Relaxed structures from a DFT study of N on O's site in amorphous InGaZnO4 of low density (5.53 g/cm³)

They can include metastable forms and reference structures, such as a clean host or a free molecule. Learned potentials proposed many of the starting structures, and made any amorphous part.

A periodic cell (Ga24In24NO95Zn24, net moment 1 μB), relaxed in HSE06:
168
Lattice="13.157 0 0 0 13.157 0 0 0 13.157" pbc="T T T"
O 0.156 9.669 0.213
O 10.49 9.686 0.278
In 7.068 12.352 0.333
Zn 3.667 12.835 0.259
O 6.889 1.509 0.358
O 8.527 4.539 0.437
O 2.72 4.658 0.47
O 3.553 1.59 0.608
Zn 5.265 2.709 0.621
O 10.763 6.747 0.871
In 2.066 10.249 0.883
Ga 10.518 12.762 1.002
In 8.643 2.442 1.146
Zn 9.386 8.255 1.073
In 5.309 9.805 1.094
In 6.777 6.108 1.223
O 3.448 8.752 1.329
Ga 11.938 9.997 1.397
O 0.805 6.362 1.452
O 3.786 11.39 1.504
Ga 13.116 2.595 1.604
O 5.776 4.283 1.74
O 11.435 3.116 1.905
In 10.088 5.005 1.888
O 9.743 0.818 2.091
O 0.714 0.882 2.091
Ga 2.014 5.194 2.134
O 5.956 7.973 2.118
O 6.511 11.47 2.132
O 11.605 11.696 2.092
Zn 2.534 1.944 2.227
Zn 12.347 6.991 2.303
O 1.293 3.506 2.632
O 8.188 6.207 2.725
O 1.056 10.617 2.679
O 11.812 8.83 2.814
O 8.987 8.912 2.914
O 8.956 3.483 3.012
O 3.498 5.773 3.072
O 4.013 2.791 3.222
In 3.925 7.922 3.201
Zn 10.546 2.249 3.346
Ga 4.806 4.458 3.284
In 0.158 12.413 3.308
O 11.459 5.591 3.392
Zn 3.517 11.87 3.386
In 7.378 8.002 3.782
Ga 6.512 12.246 3.805
O 4.856 -0.001 3.922
Ga 10.431 9.319 3.992
O 7.967 0.111 4.148
O 1.952 7.918 4.099
Ga 1.679 9.758 4.231
O 3.527 10.068 4.175
Zn 9.897 12.705 4.234
In 8.013 4.956 4.356
O 1.998 12.66 4.367
Ga 4.441 1.649 4.605
O 5.833 5.042 4.721
O 5.463 8.165 4.72
Zn 1.399 3.258 4.81
O 10.007 10.899 4.837
O 12.004 12.946 4.806
Ga 12.212 4.83 4.877
O 10.161 1.479 5.022
O 0.932 5.165 5.016
O 12.585 2.939 5.114
O 6.458 11.111 5.266
In 8.092 1.731 5.422
O 2.758 1.999 5.443
O 5.946 2.194 5.392
O 8.165 6.824 5.381
O 0.502 10.339 5.444
Ga 1.759 6.772 5.543
Zn 4.947 9.942 5.527
O 10.839 8.521 5.629
Ga 11.863 1.368 5.927
Ga 2.05 0.364 5.967
O 8.177 3.726 5.95
Zn 5.39 6.767 6.064
O 11.346 5.561 6.301
O 3.408 6.539 6.337
Zn 12.766 11.821 6.315
Zn 12.61 9.027 6.397
In 6.196 3.844 6.626
In 9.792 7.039 6.671
O 0.526 7.505 6.684
Zn 10.024 10.32 6.721
O 0.397 0.426 6.788
Zn 7.185 12.04 6.768
O 8.007 0.671 7.182
O 4.33 10.244 7.38
O 6.326 8.015 7.538
O 11.843 10.62 7.543
O 2.924 13.052 7.548
O 11.112 1.342 7.68
O 5.732 5.533 7.737
In 12.776 5.971 7.794
O 8.731 11.4 7.872
O 9.277 8.826 7.978
O 6.126 2.651 8.245
O 8.757 5.86 8.196
Ga 4.204 11.901 8.196
O 5.89 12.606 8.209
In 3.411 6.114 8.349
Zn 9.561 0.102 8.372
Ga 7.088 6.613 8.5
Ga 5.145 9.024 8.5
O 0.652 2.529 8.56
O 1.404 5.645 8.614
Ga 6.841 1.012 8.693
O 11.206 7.043 8.675
Ga 11.959 2.573 8.771
In 1.446 0.673 8.936
O 11.555 4.368 8.878
Ga 8.178 9.996 8.938
O 3.643 4.302 9.262
Ga 10.222 5.555 9.286
O 3.9 7.919 9.334
Zn 12.17 11.305 9.349
Zn 1.724 3.91 9.371
Zn 10.594 8.651 9.494
N 6.365 10.059 9.588
O 8.451 0.923 9.83
O 0.672 12.137 9.753
In 5.318 3.464 9.978
O 3.793 11.681 10.017
O 10.533 12.139 10.134
O 7.13 6.991 10.294
O 5.864 1.409 10.427
O 11.82 2.006 10.503
O 2.691 1.287 10.596
O 8.905 9.462 10.616
O 11.839 9.707 10.629
Zn 4.352 0.321 10.788
O 7.212 3.923 10.771
Zn 2.005 11.329 10.863
O 9.954 5.889 11.08
Ga 3.352 8.219 11.114
Zn 5.337 10.867 11.147
O 1.273 4.049 11.246
O 1.834 9.338 11.236
In 10.475 0.698 11.284
In 7.616 2.003 11.431
Zn 12.632 3.222 11.683
In 7.932 5.567 11.747
O 12.79 7.178 11.739
In 7.014 8.564 11.662
Ga 0.038 8.957 11.664
In 10.108 10.748 11.722
O 2.912 6.558 11.754
O 4.802 9.067 11.85
O 4.487 3.567 12.004
In 2.52 2.668 12.188
Ga 11.286 6.203 12.33
O 5.263 12.467 12.305
O 9.427 2.05 12.401
Ga 4.115 5.346 12.541
In 1.046 5.754 12.516
O 5.754 6.085 12.598
O 12.268 4.738 12.754
O 1.898 12.057 12.754
O 11.729 13.004 12.79
O 6.834 10.28 12.858
O 9.122 12.271 12.939
O 0.567 2.159 13.042
Zn 0.451 0.152 13.136
O 8.046 7.385 13.052

A periodic cell (Ga24In24NO95Zn24, charge -1), relaxed in r2SCAN:
168
Lattice="13.157 0 0 0 13.157 0 0 0 13.157" pbc="T T T"
O 0.149 9.652 0.201
Zn 3.69 12.811 0.25
O 10.495 9.697 0.267
O 6.875 1.492 0.406
In 7.081 12.28 0.352
O 8.512 4.542 0.453
O 2.696 4.64 0.483
O 3.544 1.562 0.617
Zn 5.249 2.693 0.649
In 2.073 10.22 0.842
O 10.752 6.788 0.865
Zn 9.332 8.295 1.009
In 5.279 9.707 0.97
Ga 10.531 12.761 0.996
In 8.637 2.429 1.193
In 6.777 6.117 1.206
O 3.396 8.683 1.346
Ga 11.943 9.987 1.39
O 0.789 6.366 1.464
O 3.799 11.346 1.476
Ga 13.105 2.587 1.6
O 5.781 4.271 1.746
O 11.419 3.11 1.897
In 10.071 5.033 1.882
O 9.773 0.781 2.147
O 0.708 0.874 2.08
O 5.937 7.94 2.117
O 11.608 11.685 2.09
Zn 2.517 1.899 2.242
Ga 1.992 5.189 2.151
O 6.511 11.44 2.162
Zn 12.337 7.011 2.3
O 1.279 3.492 2.642
O 8.205 6.223 2.714
O 1.066 10.607 2.651
O 11.83 8.837 2.822
O 8.986 8.94 2.87
O 8.96 3.48 3.039
O 3.476 5.756 3.095
O 4.008 2.767 3.2
In 3.921 7.919 3.221
Ga 4.793 4.448 3.282
In 0.156 12.392 3.304
Zn 10.581 2.28 3.377
O 11.46 5.601 3.384
Zn 3.533 11.837 3.351
In 7.372 8.041 3.768
Ga 6.513 12.226 3.817
O 4.847 13.134 3.925
Ga 10.423 9.342 3.966
O 1.924 7.911 4.095
O 7.955 0.118 4.167
Ga 1.667 9.754 4.216
O 3.518 10.067 4.207
Zn 9.89 12.733 4.173
O 2.016 12.671 4.329
In 7.999 4.973 4.355
Ga 4.429 1.629 4.597
O 5.812 5.049 4.72
O 5.459 8.183 4.73
Zn 1.396 3.251 4.798
O 10.002 10.925 4.817
O 11.987 12.961 4.79
Ga 12.21 4.838 4.873
O 10.159 1.507 5.032
O 0.934 5.163 5.017
O 12.58 2.941 5.096
O 6.469 11.093 5.286
In 8.091 1.744 5.442
O 2.749 2.003 5.443
O 5.93 2.18 5.397
O 8.139 6.846 5.376
O 0.461 10.366 5.396
Ga 1.758 6.776 5.552
O 10.835 8.525 5.591
Zn 4.943 9.94 5.571
Ga 2.05 0.349 5.946
Ga 11.859 1.374 5.932
O 8.158 3.748 5.965
Zn 5.392 6.805 6.086
O 11.341 5.566 6.296
O 3.407 6.555 6.346
Zn 12.724 11.834 6.299
Zn 12.588 9.035 6.359
In 6.153 3.851 6.614
In 9.779 7.063 6.665
O 0.517 7.529 6.677
Zn 9.98 10.333 6.7
O 0.392 0.426 6.773
Zn 7.191 12.052 6.775
O 8.048 0.683 7.211
O 4.378 10.223 7.429
O 6.327 8 7.53
O 11.823 10.619 7.516
O 2.922 13.032 7.523
O 11.118 1.349 7.688
O 5.698 5.532 7.744
In 12.782 5.979 7.795
O 9.255 8.836 7.927
O 8.723 11.402 7.88
O 5.874 12.677 8.149
O 8.767 5.834 8.161
Ga 4.226 11.9 8.189
O 6.164 2.679 8.259
Zn 9.581 0.063 8.401
In 3.443 6.147 8.382
O 0.663 2.558 8.531
Ga 7.094 6.591 8.487
O 1.417 5.675 8.634
Ga 5.24 9.041 8.599
Ga 6.857 1.028 8.702
O 11.205 7.066 8.667
Ga 11.969 2.585 8.77
In 1.455 0.686 8.915
O 11.571 4.385 8.889
Ga 8.142 9.991 8.951
O 3.635 4.308 9.291
Ga 10.219 5.572 9.279
Zn 12.193 11.323 9.302
Zn 1.723 3.927 9.375
O 3.938 7.934 9.398
Zn 10.604 8.684 9.462
O 0.683 12.146 9.743
N 6.449 9.884 9.767
O 8.468 0.919 9.87
In 5.328 3.474 9.998
O 3.784 11.707 10.006
O 10.566 12.182 10.071
O 7.145 6.874 10.28
O 5.855 1.395 10.426
O 11.838 2.01 10.504
O 2.691 1.303 10.584
O 9.07 9.454 10.565
O 11.895 9.75 10.591
Zn 4.341 0.319 10.799
O 7.219 3.875 10.815
Zn 2.014 11.332 10.852
O 9.961 5.874 11.078
Zn 5.379 10.894 11.07
O 1.25 4.056 11.245
Ga 3.365 8.245 11.166
O 1.832 9.354 11.241
In 10.45 0.719 11.272
In 7.591 1.956 11.493
In 7.08 8.631 11.488
Ga 0.042 8.964 11.639
Zn 12.603 3.247 11.686
In 7.93 5.556 11.747
O 12.781 7.182 11.714
In 10.182 10.783 11.699
O 2.902 6.567 11.771
O 4.479 3.549 12.028
O 4.698 9.195 11.98
In 2.503 2.664 12.198
Ga 11.277 6.223 12.329
O 5.284 12.45 12.293
O 9.437 2.067 12.445
In 1.036 5.766 12.521
Ga 4.096 5.337 12.558
O 5.723 6.084 12.595
O 1.903 12.066 12.738
O 12.248 4.747 12.78
O 11.736 12.977 12.764
O 6.931 10.229 12.904
O 9.144 12.3 12.911
O 0.538 2.154 13.029
O 8.024 7.411 12.995
Zn 0.454 0.144 13.112

A periodic cell (Ga24In24NO95Zn24, charge -1), relaxed in HSE06:
168
Lattice="13.157 0 0 0 13.157 0 0 0 13.157" pbc="T T T"
O 0.156 9.661 0.214
O 10.5 9.694 0.264
In 7.075 12.26 0.341
Zn 3.695 12.805 0.252
O 6.878 1.512 0.373
O 8.535 4.537 0.436
O 2.699 4.654 0.482
O 3.547 1.568 0.606
Zn 5.259 2.707 0.619
O 10.745 6.76 0.862
In 2.062 10.239 0.883
Zn 9.343 8.281 1.014
In 5.245 9.691 0.953
Ga 10.518 12.766 0.991
In 8.629 2.438 1.153
In 6.757 6.132 1.19
O 3.376 8.701 1.376
Ga 11.936 9.995 1.392
O 0.784 6.355 1.467
O 3.797 11.347 1.486
Ga 13.116 2.592 1.605
O 5.768 4.291 1.73
O 11.437 3.119 1.905
In 10.072 5.018 1.881
O 9.75 0.811 2.098
O 0.708 0.878 2.083
Ga 2 5.195 2.146
O 5.922 7.946 2.11
O 11.613 11.7 2.077
Zn 2.536 1.93 2.227
O 6.518 11.47 2.153
Zn 12.325 6.998 2.3
O 1.291 3.497 2.64
O 8.171 6.209 2.696
O 1.057 10.615 2.683
O 11.811 8.837 2.813
O 8.98 8.914 2.885
O 8.95 3.484 3.008
O 3.481 5.766 3.09
O 4.016 2.782 3.216
In 3.918 7.924 3.231
Zn 10.545 2.258 3.344
Ga 4.798 4.459 3.272
In 0.161 12.41 3.304
O 11.445 5.591 3.39
Zn 3.546 11.845 3.37
In 7.365 8.012 3.753
Ga 6.521 12.243 3.809
O 4.856 13.154 3.921
Ga 10.416 9.323 3.976
O 1.944 7.925 4.123
O 7.969 0.12 4.17
Ga 1.682 9.766 4.241
O 3.527 10.074 4.218
Zn 9.895 12.715 4.225
In 7.992 4.965 4.335
O 2.012 12.668 4.339
Ga 4.44 1.643 4.604
O 5.824 5.037 4.71
O 5.467 8.171 4.722
Zn 1.397 3.262 4.814
O 10.001 10.903 4.827
O 11.996 12.955 4.791
Ga 12.209 4.842 4.879
O 10.166 1.497 5.022
O 0.931 5.175 5.019
O 12.586 2.953 5.119
O 8.165 6.833 5.347
O 6.46 11.116 5.278
In 8.1 1.736 5.442
O 2.755 2 5.442
O 5.939 2.18 5.41
O 0.497 10.356 5.444
Ga 1.758 6.779 5.565
O 10.841 8.519 5.602
Zn 4.96 9.937 5.571
Ga 2.052 0.354 5.949
Ga 11.864 1.378 5.926
O 8.167 3.738 5.931
Zn 5.389 6.798 6.09
O 11.351 5.587 6.298
Zn 12.746 11.833 6.305
O 3.405 6.553 6.358
Zn 12.595 9.038 6.38
In 6.184 3.848 6.612
In 9.778 7.059 6.655
O 0.523 7.527 6.694
Zn 9.987 10.323 6.717
O 0.396 0.434 6.766
Zn 7.178 12.051 6.784
O 8.039 0.681 7.201
O 4.396 10.22 7.437
O 6.326 7.991 7.541
O 11.825 10.631 7.528
O 2.915 13.025 7.527
O 11.123 1.353 7.679
O 5.725 5.525 7.723
In 12.778 5.988 7.8
O 9.257 8.828 7.937
O 8.71 11.392 7.884
O 5.86 12.688 8.149
O 8.78 5.845 8.157
Ga 4.222 11.894 8.191
O 6.179 2.695 8.261
Zn 9.563 0.067 8.403
In 3.427 6.147 8.38
Ga 7.101 6.584 8.488
O 0.668 2.537 8.556
O 1.416 5.65 8.601
Ga 5.238 9.028 8.607
Ga 6.848 1.034 8.691
O 11.218 7.062 8.689
Ga 11.973 2.584 8.763
In 1.468 0.68 8.921
O 11.569 4.381 8.864
Ga 8.139 9.983 8.954
O 3.655 4.322 9.28
Ga 10.229 5.568 9.274
Zn 12.193 11.322 9.323
Zn 1.737 3.921 9.374
O 3.928 7.922 9.395
Zn 10.603 8.681 9.469
O 0.682 12.159 9.747
N 6.448 9.862 9.778
O 8.447 0.919 9.852
In 5.332 3.479 9.992
O 3.783 11.706 10.004
O 10.561 12.185 10.098
O 7.164 6.866 10.28
O 5.849 1.413 10.416
O 11.82 2.034 10.499
O 2.693 1.297 10.589
O 9.066 9.463 10.57
O 11.883 9.752 10.61
Zn 4.353 0.316 10.785
O 7.205 3.88 10.83
Zn 2.008 11.327 10.855
O 9.968 5.855 11.074
Zn 5.361 10.872 11.084
O 1.274 4.057 11.249
Ga 3.33 8.248 11.153
O 1.797 9.345 11.192
In 10.473 0.725 11.272
In 7.591 1.957 11.466
In 7.101 8.625 11.479
Zn 12.634 3.238 11.683
In 7.942 5.551 11.746
O 12.778 7.185 11.741
Ga 0.032 8.964 11.654
In 10.175 10.78 11.704
O 2.885 6.574 11.776
O 4.465 3.563 12.014
O 4.635 9.207 11.988
In 2.513 2.659 12.19
Ga 11.279 6.207 12.327
O 5.29 12.455 12.292
O 9.422 2.042 12.418
Ga 4.087 5.346 12.547
In 1.034 5.763 12.527
O 5.713 6.087 12.59
O 12.265 4.745 12.764
O 1.899 12.055 12.753
O 11.728 12.995 12.77
O 6.883 10.212 12.895
O 9.132 12.268 12.926
O 0.558 2.157 13.038
O 8.02 7.407 12.987
Zn 0.452 0.146 13.128
